Relaxed surfaces of Zr2AsSi3 (Cmcm)

Miller indices refer to the conventional cell with roughly a = 3.7 Å, b = 30.8 Å, c = 3.7 Å. A slab's termination, or an adsorbate's site, needn't be the most stable one. Unless it was free, the lattice is the bulk crystal's, which may come from another functional.

A (010) slab (2 As, 6 Si and 4 Zr atoms), relaxed in r2SCAN:
12
Lattice="3.6416 0 0 0 3.6565 0 0 0 28.7922" pbc="T T F"
As 2.731 0 7.611
Zr 0.91 1.828 8.479
Si 0.91 0 10.653
Si 2.731 1.828 10.658
Zr 2.731 0 12.816
Si 0.91 1.828 13.62
Si 2.731 1.828 15.172
Zr 0.91 0 15.977
Si 2.731 0 18.139
Si 0.91 1.828 18.134
Zr 2.731 1.828 20.314
As 0.91 0 21.181

A (010) slab with H added as an adsorbate (8 As, 1 H, 24 Si and 16 Zr atoms), relaxed in r2SCAN with the first 24 atoms held:
49
Lattice="0 7.3131 0 -7.2832 -3.6565 0 0 0 28.7922" pbc="T T F"
As -4.552 0 6.361
As -0.91 0 6.361
As -4.552 3.657 6.361
As -0.91 3.657 6.361
Zr -6.373 -1.828 7.229
Zr -6.373 1.828 7.229
Zr -2.731 1.828 7.229
Zr -2.731 5.485 7.229
Si -4.552 -1.828 9.408
Si -6.373 0 9.403
Si -2.731 0 9.403
Si -4.552 1.828 9.408
Si -0.91 1.828 9.408
Si -6.373 3.657 9.403
Si -2.731 3.657 9.403
Si -0.91 5.485 9.408
Zr -4.552 0 11.566
Zr -0.91 0 11.566
Zr -4.552 3.657 11.566
Zr -0.91 3.657 11.566
Si -6.373 -1.828 12.37
Si -6.373 1.828 12.37
Si -2.731 1.828 12.37
Si -2.731 5.485 12.37
Si -4.552 -1.826 13.918
Si -4.552 1.826 13.918
Si -0.911 1.83 13.918
Si -0.911 5.483 13.918
Zr -6.373 0 14.732
Zr -2.729 0 14.731
Zr -6.373 3.657 14.72
Zr -2.733 3.657 14.731
Si -6.373 -1.833 16.89
Si -4.551 0 16.895
Si -0.903 0 16.899
Si -6.373 1.833 16.89
Si -2.731 1.828 16.891
Si -4.559 3.657 16.899
Si -0.911 3.657 16.895
Si -2.731 5.485 16.891
Zr -4.533 -1.815 19.07
Zr -4.533 1.815 19.07
Zr -0.929 1.842 19.07
Zr -0.929 5.471 19.07
As -6.373 0 19.931
As -2.718 0 19.959
As -2.744 3.657 19.959
As -6.373 3.657 20.08
H -6.373 3.657 21.588

A (010) slab with CO added as an adsorbate (8 As, 1 C, 1 O, 24 Si and 16 Zr atoms), relaxed in r2SCAN with the first 24 atoms held:
50
Lattice="0 7.3131 0 -7.2832 -3.6565 0 0 0 28.7922" pbc="T T F"
As -4.552 0 6.361
As -0.91 0 6.361
As -4.552 3.657 6.361
As -0.91 3.657 6.361
Zr -6.373 -1.828 7.229
Zr -6.373 1.828 7.229
Zr -2.731 1.828 7.229
Zr -2.731 5.485 7.229
Si -4.552 -1.828 9.408
Si -6.373 0 9.403
Si -2.731 0 9.403
Si -4.552 1.828 9.408
Si -0.91 1.828 9.408
Si -6.373 3.657 9.403
Si -2.731 3.657 9.403
Si -0.91 5.485 9.408
Zr -4.552 0 11.566
Zr -0.91 0 11.566
Zr -4.552 3.657 11.566
Zr -0.91 3.657 11.566
Si -6.373 -1.828 12.37
Si -6.373 1.828 12.37
Si -2.731 1.828 12.37
Si -2.731 5.485 12.37
Si -4.553 -1.828 13.918
Si -4.551 1.828 13.918
Si -0.91 1.828 13.917
Si -0.91 5.485 13.919
Zr -6.373 0 14.726
Zr -2.731 0 14.726
Zr -6.373 3.656 14.726
Zr -2.731 3.657 14.726
Si -6.379 -1.828 16.89
Si -4.552 0 16.881
Si -0.91 -0.007 16.894
Si -6.365 1.828 16.879
Si -2.725 1.828 16.89
Si -4.552 3.656 16.881
Si -0.91 3.664 16.894
Si -2.739 5.485 16.879
Zr -4.558 -1.828 19.044
Zr -4.546 1.828 19.044
Zr -0.91 1.828 19.134
Zr -0.91 5.485 19.062
As -6.35 0.028 19.933
As -2.754 -0.028 19.934
As -6.35 3.629 19.934
As -2.753 3.684 19.934
C -0.91 1.828 21.446
O -0.91 1.828 22.581
